Relaxed structures: amorphous Zn50Ge22W17Si11 oxide

A learned potential made each cell by melting and quenching, and DFT then relaxed it at 0 K.

A cell of the glass, with its volume free (Ge8O60Si4W6Zn18), relaxed in r2SCAN+rVV10:
96
Lattice="10.7912 0 0 0 10.7912 0 0 0 10.7912" pbc="T T T"
O 3.265 7.113 0.099
O 9.794 1.137 0.314
O 1.012 9.106 0.512
Ge 4.81 7.78 0.602
Zn 8.244 10.787 0.68
Zn 3.322 2.994 1.026
O 10.134 3.747 1.094
Zn 8.015 7.612 1.069
O 5.324 2.934 1.153
O 2.441 4.635 1.25
O 6.034 6.782 1.327
O 0.244 6.502 1.533
Si 10.045 2.185 1.58
O 4.597 9.203 1.656
O 7.298 9.45 1.778
W 0.694 8.175 1.987
O 0.644 1.761 2.374
O 8.755 1.894 2.502
Zn 9.749 5.16 2.536
O 3.279 1.914 2.63
Zn 6.716 5.596 2.612
O 8.384 6.544 2.712
O 10.101 8.804 2.881
W 5.907 9.742 2.937
O 6.122 0.673 3.116
Zn 5.162 2.366 3.069
O 2.144 8.113 3.068
Si 1.909 1.486 3.341
O 6.348 4.035 3.558
O 1.995 10.678 3.709
O 10.277 4.121 3.961
Zn 9.018 2.686 4.198
Zn 8.775 7.937 4.239
O 6.871 8.746 4.213
O 4.472 9.607 4.218
O 1.848 2.232 4.816
W 2.536 9.203 4.757
O 4.745 2.661 5.04
O 4.375 5.321 5.024
W 5.981 4.468 5.353
Zn 0.056 5.182 5.351
O 3.301 7.635 5.441
O 0.922 8.916 5.407
O 9.493 1.255 5.478
O 6.827 6.01 5.631
O 9.676 6.791 5.592
O 7.814 3.464 5.676
Zn 5.832 9.45 5.746
Ge 3.193 2.678 5.842
O 8.927 9.388 5.83
O 6.826 0.307 6.229
Ge 3.211 6.02 6.279
O 3.037 10.191 6.295
W 8.565 0.168 6.535
O 1.42 6.115 6.488
O 2.806 4.181 6.673
Zn 0.291 7.706 6.735
Zn 8.315 6.451 6.842
O 10.466 3.993 6.887
Ge 8.854 3.421 7.113
O 5.625 3.929 7.075
O 5.037 8.914 7.342
O 3.119 1.793 7.39
O 4.299 6.108 7.712
Si 3.531 9.44 7.676
O 8.759 1.886 7.931
Zn 1.235 4.485 7.99
O 8.243 4.798 8.113
O 7.647 7.708 8.126
O 2.473 8.335 8.128
O 8.933 10.335 8.348
Zn 5.688 7.411 8.411
O 10.449 7.981 8.526
Ge 4.849 4.459 8.583
O 0.984 0.033 8.913
Ge 8.89 8.64 8.943
O 3.682 10.563 8.874
W 2.238 1.355 8.952
O 0.974 2.654 8.952
Zn 10.035 1.194 9.235
O 5.384 2.853 9.288
O 3.315 4.363 9.441
Zn 1.204 8.819 9.425
O 5.987 5.573 9.488
O 1.089 5.695 9.604
Ge 7.616 4.943 9.78
Zn 5.279 10.489 9.936
O 5.543 8.566 10.017
O 2.962 1.575 10.542
O 6.568 0.888 10.641
Si 6.183 2.499 10.649
O 7.575 3.4 10.594
Ge 2.565 5.506 10.58
O 8.664 6.044 10.597
O 8.759 8.949 10.637
Zn 10.453 5.226 10.733

A cell of the glass, with its volume free (Ge8O64Si4W7Zn19), relaxed in r2SCAN+rVV10:
102
Lattice="10.9654 0 0 0 10.9654 0 0 0 10.9654" pbc="T T T"
O 9.495 4.481 0.017
O 10.822 6.714 0.034
Ge 1.353 9.634 0.127
O 0.653 2.802 0.19
Si 10.015 2.956 0.389
Zn 1.899 6.705 0.399
O 3.19 3.167 0.485
O 2.748 8.444 0.453
W 4.81 4.102 0.687
O 8.023 6.997 0.744
O 5.308 8.65 0.946
O 5.741 5.668 1.038
O 2.608 10.756 1.005
O 6.064 2.836 1.095
W 9.468 8.225 1.096
O 0.289 8.807 1.301
Zn 1.357 1.316 1.392
O 1.382 5.183 1.604
W 4 9.635 1.666
Zn 10.464 5.325 1.824
O 9.848 3.125 2.03
O 4.896 0.095 2.215
O 8.749 9.374 2.194
Zn 7.364 5.915 2.271
O 4.029 4.563 2.437
O 0.061 0.44 2.536
O 9.735 6.854 2.621
O 7.785 1.498 2.691
Zn 5.853 1.646 2.701
Ge 2.344 4.25 2.741
O 1.967 2.548 2.895
Si 8.643 2.811 3.117
O 7.773 4.173 3.191
O 3.356 9.025 3.23
Zn 8.257 10.766 3.449
Si 0.198 10.591 3.867
O 6.974 6.635 4.036
O 0.723 9 3.979
O 6.792 9.635 4.036
O 1.717 4.869 4.265
Zn 10.203 7.691 4.268
O 9.31 2.393 4.524
O 5.372 1.607 4.642
O 1.562 0.117 4.718
Zn 1.615 2.104 4.712
O 9.773 10.596 4.685
O 5.357 4.261 4.913
Ge 7.082 8.125 4.917
Zn 7.266 4.916 5.023
W 2.435 9.264 5.031
O 2.721 7.431 5.134
Ge 1.65 6.05 5.533
Zn 5.756 10.554 5.47
O 8.747 8.109 5.636
O 3.881 10.101 5.571
O 0.06 6.714 5.702
O 3.099 2.81 5.832
W 4.893 2.864 5.879
Si 9.761 3.056 5.943
O 9.144 4.541 5.855
O 0.399 2.897 6.009
O 5.962 8.492 6.193
O 7.391 0.268 6.295
Zn 9.037 10.081 6.385
Zn 9.312 6.294 6.652
O 1.618 9.192 6.721
O 6.67 3.105 6.823
O 7.177 5.799 6.912
O 2.09 5.317 7.015
O 9.207 2.18 7.226
O 4.852 1.354 7.31
Zn 1.678 3.407 7.328
Ge 7.542 1.64 7.36
O 4.724 4.513 7.474
Zn 5.503 8.053 7.925
O 9.734 10.181 8.093
O 3.58 7.694 8.219
W 6.341 4.946 8.266
Ge 2.416 8.98 8.288
Zn 3.311 5.743 8.408
O 9.582 6.613 8.554
O 3.194 10.496 8.71
O 2.525 2.755 8.845
Zn 10.09 8.481 8.805
W 4.909 0.319 8.859
O 6.92 1.192 8.941
O 5.784 9.73 8.879
O 7.593 4.01 9.149
O 0.533 4.493 9.144
O 6.055 6.585 9.137
O 1.099 8.699 9.421
Zn 9.818 0.202 9.716
Ge 10.297 5.572 9.77
O 5.212 4.179 9.903
Ge 1.964 3.707 10.165
O 2.808 5.373 10.242
Zn 7.218 2.438 10.399
O 4.824 0.971 10.453
O 9.203 9.077 10.495
O 0.522 0.132 10.635
O 9.096 1.823 10.682
Zn 6.232 7.27 10.962

A cell of the glass, with its volume free (Ge9O63Si4W6Zn19), relaxed in r2SCAN+rVV10:
101
Lattice="10.8558 0 0 0 10.8558 0 0 0 10.8558" pbc="T T T"
Zn 2.849 10.299 0.313
O 3.587 5.57 0.422
O 10.021 8.805 0.585
O 7.303 10.521 0.59
O 4.767 10.749 0.559
O 7.442 4.468 0.762
Zn 6.993 6.484 0.819
O 10.016 3.096 0.852
Zn 3.174 7.326 1.164
O 10.554 0.525 1.306
O 4.975 3.017 1.643
O 10.069 6.525 1.644
Zn 8.652 0.585 1.698
Ge 4.214 4.611 1.725
O 7.405 2.029 2.046
Zn 5.954 9.478 1.968
O 2.611 0.095 2.099
Zn 4.196 1.229 2.108
O 5.748 5.42 2.247
O 7.142 7.846 2.187
O 1.631 7.615 2.304
W 6.978 3.688 2.379
O 4.321 8.332 2.373
Ge 10.112 3.478 2.482
Zn 9.076 8.198 2.518
Zn 0.939 0.849 2.839
O 0.54 4.608 2.931
O 3.225 5.027 3.061
Ge 0.475 6.488 3.05
O 8.863 10.05 3.077
O 5.44 0.051 3.239
O 8.561 4.192 3.16
Zn 5.579 7.112 3.222
Zn 2.664 9.261 3.213
O 2.196 2.608 3.383
O 10.268 2.085 3.542
O 6.035 3.523 4.069
O 0.979 10.073 4.07
O 10.188 7.355 4.163
W 2.122 4.097 4.365
O 1.493 5.938 4.554
Ge 8.779 10.409 4.761
Ge 5.92 0.272 4.884
O 7.573 0.839 4.896
O 3.507 9.571 5.041
O 5.332 7.246 5.073
Zn 10.036 2.465 5.427
Si 5.19 3.245 5.422
O 3.685 3.901 5.446
O 4.888 1.609 5.485
O 10.118 0.346 5.626
O 0.934 3.462 5.632
O 8.165 5.39 5.624
O 8.266 9.003 5.627
Si 0.774 10.464 5.618
Zn 8.628 7.161 5.745
Zn 0.785 7.358 5.758
O 1.783 0.756 6.139
W 4.231 8.23 6.061
O 2.783 7.282 6.228
O 5.639 9.958 6.216
Zn 3.605 0.302 6.551
O 0.693 9.155 6.606
O 6.066 3.703 6.702
O 8.814 2.894 6.855
Ge 7.74 4.305 6.872
O 0.183 6.121 7.18
Zn 1.557 2.38 7.285
Zn 7.245 9.42 7.372
O 7.843 0.39 7.582
O 7.844 7.643 7.796
O 5.021 7.715 7.758
O 3.515 1.851 7.876
O 3.32 9.618 7.851
O 10.782 1.598 7.958
W 9.076 1.383 8.413
O 1.462 3.93 8.449
Zn 1.39 9.086 8.443
O 7.832 5.074 8.487
W 1.041 5.644 8.66
O 2.694 6.323 8.704
Si 7.545 6.623 8.984
Ge 4.453 8.841 8.991
O 4.771 4.08 9.222
O 5.946 9.762 9.252
W 4.335 2.397 9.383
O 8.394 2.594 9.495
Zn 4.401 5.935 9.488
O 0.574 7.57 9.498
O 9.452 10.844 9.608
O 5.902 1.456 9.71
O 6.143 6.695 9.856
O 1.33 10.304 9.984
O 10.666 5.361 10.105
O 8.542 6.851 10.288
Zn 9.067 4.146 10.439
O 3.526 8.471 10.394
Si 6.085 0.005 10.483
O 3.176 2.148 10.647
Ge 10.256 7.123 10.784
Ge 10.641 10.333 10.803

A cell of the glass, with its volume free (Ge8O64Si4W7Zn19), relaxed in r2SCAN+rVV10:
102
Lattice="10.9316 0 0 0 10.9316 0 0 0 10.9316" pbc="T T T"
O 6.306 5.595 0.109
O 4.712 0.372 0.308
Zn 4.87 7.117 0.342
O 3.358 8.618 0.283
O 0.959 5.903 0.565
O 9.878 8.261 0.845
O 2.613 2.478 0.915
Zn 3.351 4.229 0.949
O 5.214 3.227 1.091
Zn 2.205 7.287 1.199
Zn 10.009 6.179 1.293
O 1.312 0.191 1.406
O 7.997 3.497 1.442
O 6.235 8.157 1.375
Zn 3.242 10.12 1.404
W 6.522 4.432 1.497
Zn 9.444 2.232 1.613
O 3.716 5.98 1.558
O 6.773 0.388 1.772
Zn 10.816 9.742 1.846
O 8.082 6.212 2.036
Zn 5.06 1.493 2.068
O 9.64 0.335 2.202
O 0.256 2.823 2.159
W 1.638 1.756 2.424
O 1.196 8.391 2.53
W 7.299 7.706 2.74
O 3.47 0.513 2.771
O 8.217 9.255 2.913
Ge 8.081 0.139 2.984
O 5.936 4.9 3.104
O 10.476 5.706 3.297
O 8.156 1.996 3.497
Zn 4.336 5.999 3.507
O 2.632 2.866 3.583
O 3.573 7.755 3.894
O 0.889 0.993 4.011
O 5.599 1.931 3.972
O 6.102 7.374 3.983
Ge 1.935 8.201 4.119
O 8.745 7.35 4.5
Zn 4.073 0.586 4.579
O 7.506 0.02 4.72
O 3.122 5.075 4.716
W 10.147 6.377 4.891
O 2.144 9.729 4.94
W 7.079 2.15 5.01
O 0.853 7.262 5.164
W 2.591 3.552 5.434
Ge 0.978 10.926 5.414
Zn 4.846 8.186 5.459
O 4.942 10.143 5.524
O 0.829 3.391 5.639
O 6.956 3.822 5.589
O 3.719 2.124 5.833
O 10.307 10.376 5.798
O 8.834 1.961 6.007
O 9.604 5.024 5.961
Ge 6.623 10.271 6.187
O 6.3 1.186 6.548
O 4.438 6.678 6.518
O 6.619 8.553 6.516
O 1.766 0.715 6.808
Ge 9.335 0.499 6.864
Zn 10.264 3.178 6.871
Zn 7.871 4.725 7.005
O 9.945 7.599 7.116
O 2.772 4.147 7.253
O 8.07 10.377 7.406
Zn 4.578 1.304 7.454
Zn 8.114 8.124 7.612
O 1.525 9.231 7.716
O 7.133 6.226 7.933
Ge 5.326 6.349 7.924
O 10.375 1.344 7.952
Si 2.122 10.693 8.086
Ge 0.218 8.184 8.215
O 3.741 10.566 8.217
O 8.908 3.743 8.321
O 5.126 4.638 8.389
Si 3.677 3.973 8.574
O 3.906 2.412 8.906
O 1.202 6.866 8.853
O 0.362 4.071 9.205
O 4.801 7.274 9.318
Zn 4.212 9.091 9.394
O 10.427 9.321 9.413
O 1.689 0.419 9.52
O 6.056 9.824 9.499
O 8.263 7.901 9.623
Si 9.724 3.805 9.714
Zn 10.85 1.041 9.778
O 6.87 1.53 9.846
O 2.904 4.735 9.846
Ge 1.245 5.44 9.833
Zn 7.762 6.072 9.831
Zn 3.237 1.352 10.366
Si 9.198 8.906 10.446
O 9.809 2.414 10.578
O 9.3 5.132 10.567
W 6.596 0.072 10.698
O 8.394 10.29 10.79

A cell of the glass, with its volume free (Ge8O63Si5W6Zn19), relaxed in r2SCAN+rVV10:
101
Lattice="11.0871 0 0 0 11.0871 0 0 0 11.0871" pbc="T T T"
Zn 9.399 4.704 0.005
O 3.922 1.405 0.072
O 1.497 8.286 0.2
Ge 9.738 1.514 0.53
Zn 2.152 1.14 0.81
O 1.75 3.066 0.773
Ge 4.838 2.655 0.899
Zn 8.523 7.938 1.175
O 11.06 0.63 1.341
O 6.239 1.798 1.486
O 9.276 6.106 1.471
O 5.832 5.809 1.566
O 8.918 2.298 1.835
O 0.423 4.89 1.816
O 2.829 5.808 2.136
O 3.821 3.21 2.248
Zn 1.248 8.362 2.176
W 2.167 4.138 2.26
Si 10.433 5.82 2.595
O 7.953 9.079 2.619
O 2.055 0.428 2.686
Ge 7.385 2.332 2.692
O 2.937 8.993 2.747
Si 0.423 0.231 2.883
Zn 4.531 6.242 2.904
O 0.024 7.213 3.087
O 7.056 3.902 3.219
O 4.957 10.929 3.207
O 0.164 9.785 3.275
O 5.469 7.763 3.531
W 3.448 10.382 3.796
O 10.822 1.269 3.938
O 1.631 3.695 3.893
O 9.951 5.027 3.928
O 7.8 1.177 4.011
W 7.077 8.329 4.001
O 4.52 4.87 4.253
Zn 8.06 4.938 4.416
O 8.075 6.939 4.41
Zn 10.854 8.376 4.662
Ge 9.319 1.362 4.84
Zn 0.11 4.082 5.027
O 2.826 0.576 5.104
O 3.899 9.342 5.257
O 6.929 9.302 5.5
O 9.492 2.992 5.618
O 5.518 2.633 5.947
W 5.025 4.488 5.887
O 6.779 4.946 5.865
O 1.196 7.913 6.054
O 9.357 0.423 6.274
O 9.814 8.789 6.291
O 4.364 6.314 6.415
Zn 3.094 7.855 6.355
O 3.343 3.81 6.548
Si 2.328 0.43 6.633
O 1.009 10.536 6.692
O 0.817 4.437 6.799
Zn 5.028 9.954 6.813
Zn 8.072 10.233 6.824
O 1.66 1.875 7.042
O 6.401 0.152 7.149
Si 9.242 3.131 7.291
Si 2.004 3.448 7.329
Ge 0.292 8.85 7.339
Ge 6.179 1.843 7.357
O 9.207 4.74 7.541
Zn 10.806 0.678 7.655
O 7.71 2.69 7.687
Zn 8.674 7.756 7.671
O 3.481 11.083 7.682
O 4.533 8.376 7.777
O 7.052 6.832 7.938
O 5.393 4.785 7.981
Ge 5.276 6.791 7.96
O 10.362 2.412 8.144
Zn 10.911 5.543 8.061
Zn 7.374 4.877 8.177
O 10.578 7.456 8.339
O 1.862 8.681 8.487
O 8.09 9.435 8.649
O 10.722 10.107 8.72
O 5.205 2.041 8.784
O 2.282 3.666 8.927
Zn 4.247 3.731 9.178
Zn 4.275 0.498 9.462
O 4.87 6.511 9.779
Ge 9.311 9.908 9.793
O 10.984 5.417 10.043
W 2.263 9.434 10.073
Zn 0.845 3.693 10.244
O 7.586 4.911 10.297
Zn 10.975 7.293 10.342
O 3.988 9.686 10.28
O 1.637 11.074 10.325
O 8.917 0.343 10.594
O 10.208 2.939 10.758
O 5.035 4.041 10.919
W 6.197 5.957 10.941
O 7.085 7.49 11.04
O 9.781 8.694 10.987

A cell of the glass, with its volume free (Ge9O63Si4W6Zn19), relaxed in r2SCAN+rVV10:
101
Lattice="11.0598 0 0 0 11.0598 0 0 0 11.0598" pbc="T T T"
O 2.047 10.22 0.24
O 5.043 3.926 0.252
Zn 3.67 0.194 0.443
O 0.459 1.285 0.447
W 8.07 1.153 0.495
O 9.443 10.723 0.645
O 4.5 9.224 0.74
Ge 6.281 9.194 0.735
W 0.188 10.545 0.803
O 6.993 2.383 1.189
Ge 3.471 7.836 1.219
O 6.741 10.78 1.324
O 4.352 6.396 1.372
O 9.851 4.067 1.488
O 7.159 5.401 1.515
Zn 10.219 6.229 1.696
O 0.174 8.874 1.709
Zn 10.886 2.417 1.951
O 6.725 8.087 1.964
O 4.017 0.907 2.254
O 9.059 1.546 2.411
Zn 7.95 3.738 2.358
Si 7.376 6.712 2.455
O 0.577 0.219 2.587
O 1.627 3.083 2.734
O 2.636 8.416 2.652
O 0.718 6.587 2.845
O 8.902 6.846 2.835
Si 1.055 8.163 2.918
Zn 5.774 0.136 3.031
O 4.505 3.633 2.991
Zn 4.644 5.589 3.043
W 3.304 2.362 3.158
Zn 1.437 5.002 3.68
O 6.363 6.336 3.779
Si 8.637 0.97 3.928
O 5.134 9.533 3.859
O 7.061 0.929 4.126
Ge 0.093 10.632 4.176
O 9.405 10.579 4.153
O 7.731 3.997 4.27
O 3.138 5.692 4.271
O 0.65 8.982 4.271
O 3.294 1.963 4.824
O 9.354 1.973 4.985
O 0.391 4.406 5.112
Ge 7.283 5.491 5.077
O 0.814 0.785 5.224
Zn 0.085 2.6 5.201
O 8.545 6.557 5.511
W 5.327 9.027 5.545
O 4.777 7.283 5.702
O 7.067 9.151 5.795
Zn 10.258 5.668 5.911
Ge 3.222 6.369 5.88
Zn 8.072 3.049 6.051
O 2.006 7.584 6.114
O 4.123 10.15 6.287
O 6.658 4.785 6.59
Zn 8.658 8.279 6.636
O 10.501 7.46 6.746
Zn 1.656 0.41 6.911
O 9.43 4.266 7.061
Si 0.862 8.091 7.145
O 3.35 5.311 7.191
O 0.774 9.711 7.189
O 6.012 0.353 7.584
O 8.272 1.981 7.698
Zn 5.121 5.005 7.72
O 8.72 10.158 7.811
O 3.204 0.86 7.909
O 5.431 8.847 7.966
Zn 10.052 2.776 8.117
Zn 8.226 5.36 8.084
O 7.869 7.247 8.115
Ge 7.65 0.437 8.161
O 0.288 1.274 8.216
W 4.418 10.666 8.308
Zn 10.482 10.555 8.368
O 4.767 3.282 8.618
O 1.195 7.6 8.709
Ge 6.41 7.741 8.911
O 3.089 9.432 8.873
O 5.677 6.176 9.324
O 11.054 3.705 9.614
Zn 1.069 2.042 9.821
O 7.447 0.53 9.948
O 8.236 4.655 9.939
Ge 1.776 8.92 9.893
O 4.848 0.086 9.969
O 2.649 4.797 9.965
Zn 1.186 6.011 9.952
O 0.116 9.699 10.04
W 3.843 3.498 10.108
O 6.976 8.647 10.318
O 2.909 2.006 10.625
Ge 9.793 4.318 10.72
O 9.22 2.26 10.784
Zn 6.506 5.179 10.808
O 10.581 5.957 10.897
O 2.239 7.586 11.003
